Relaxed structures: BaFe2F8

One point defect at a time was put into BaFe2F8: F vacancy (site 2 of 4); Fe vacancy. The perfect cell has 33 atoms. Its lattice was held, and the atoms relaxed.

BaFe2F8 (C2), spin-polarized, relaxed in PBEsol:
{"group": "C2", "cell": {"a": 13.768, "b": 4.673, "c": 4.746, "beta": 98.47}, "sites": [["Ba", "2b", 0, 0.9927, 0.5], ["F", "4c", 0.0901, 0.4736, 0.3764], ["F", "4c", 0.0981, 0.8857, 0.0155], ["F", "4c", 0.2019, 0.3747, 0.9225], ["F", "4c", 0.2034, 0.9339, 0.5349], ["Fe", "4c", 0.1944, 0.6477, 0.2178]]}

A neutral F vacancy (site 2 of 4) in BaFe2F8 (C2), 33-atom cell, spin-polarized, relaxed in PBEsol:
32
Lattice="-0.7138 4.6731 4.6917 6.8842 -2.3366 0.0215 0.7137 9.3462 -4.6917" pbc="T T T"
Ba 0.718 9.322 -4.548
Fe 4.738 5.282 -3.276
F 3.196 6.468 -2.777
F 1.656 4.132 -2.262
F 5.908 6.443 -2.342
F 1.715 8.918 -2.211
F 4.356 4.038 -1.898
F 4.454 8.785 -1.94
Fe 2.809 2.976 -1.294
Fe 2.896 7.721 -1.344
F 1.286 11.85 -0.924
F 1.237 2.167 -0.582
F 1.308 6.902 -0.635
Ba 6.795 2.368 -0.17
F 4.068 6.674 -0.196
F 4.097 2.041 -0.145
F 4.259 11.263 -0.105
Ba 0.001 9.293 0.007
F 2.796 -0.295 0.176
F 2.635 4.319 0.228
F 2.785 9.034 0.203
F 5.554 -0.125 0.555
F 5.533 4.559 0.575
F 5.628 9.148 0.725
Fe 3.934 5.36 1.275
Fe 4.074 0.73 1.376
F 2.57 1.781 2.01
F 2.347 6.32 2.022
F 5.118 6.497 2.224
F 5.402 1.82 2.255
F 3.64 4.096 2.715
Fe 2.366 2.951 3.53

A neutral F vacancy (site 2 of 4) in BaFe2F8 (C2), 33-atom cell, spin-polarized, relaxed in r2SCAN:
32
Lattice="-0.7227 4.6826 4.6977 6.9264 -2.3413 0.0148 0.7227 9.3651 -4.6977" pbc="T T T"
Ba 0.721 9.355 -4.558
Fe 4.765 5.316 -3.29
F 3.214 6.482 -2.792
F 1.69 4.147 -2.266
F 5.933 6.463 -2.342
F 1.743 8.923 -2.208
F 4.389 4.062 -1.903
F 4.486 8.802 -1.945
Fe 2.843 2.988 -1.304
Fe 2.923 7.733 -1.338
F 1.274 11.86 -0.926
F 1.26 2.178 -0.614
F 1.339 6.909 -0.64
F 4.124 2.026 -0.162
Ba 6.85 2.374 -0.164
F 4.092 6.668 -0.203
F 4.273 11.276 -0.107
Ba 0.02 9.358 0.004
F 2.812 -0.29 0.197
F 2.678 4.313 0.23
F 2.818 9.034 0.208
F 5.572 -0.119 0.568
F 5.562 4.563 0.589
F 5.639 9.174 0.741
Fe 3.972 5.362 1.286
Fe 4.071 0.726 1.365
F 2.569 1.771 1.972
F 2.377 6.332 2.012
F 5.145 6.518 2.22
F 5.377 1.818 2.252
F 3.679 4.105 2.721
Fe 2.352 2.962 3.51

A neutral Fe vacancy in BaFe2F8 (C2), 33-atom cell, spin-polarized, relaxed in PBEsol:
32
Lattice="-0.7138 4.6731 4.6917 6.8842 -2.3366 0.0215 0.7137 9.3462 -4.6917" pbc="T T T"
Fe 4.73 5.366 -3.3
F 3.259 6.327 -2.75
F 5.935 6.361 -2.269
F 1.739 8.724 -2.317
F 1.708 4.144 -2.196
F 4.409 4.2 -1.965
F 4.456 8.616 -1.951
Fe 2.847 2.966 -1.32
Fe 2.907 7.703 -1.328
F 1.439 6.771 -0.657
F 0.759 11.59 -0.53
F 1.373 2.355 -0.367
F 4.139 2.103 -0.211
F 4.169 6.609 -0.134
Ba 0.123 9.361 -0.031
Ba 0.004 4.667 0.107
F 4.256 11.113 0.058
F 2.913 -0.294 0.214
F 2.771 8.927 0.176
F 2.872 4.45 0.253
F 5.618 4.606 0.459
F 5.395 -0.117 0.611
F 5.327 9.004 0.821
Fe 4.07 5.392 1.247
Fe 3.916 0.635 1.295
F 2.564 1.508 1.899
F 2.571 6.551 1.93
F 5.162 6.456 2.18
F 5.001 1.642 2.255
F 0.508 5.025 2.386
F 3.962 4.283 2.532
Ba -0.518 4.569 4.538
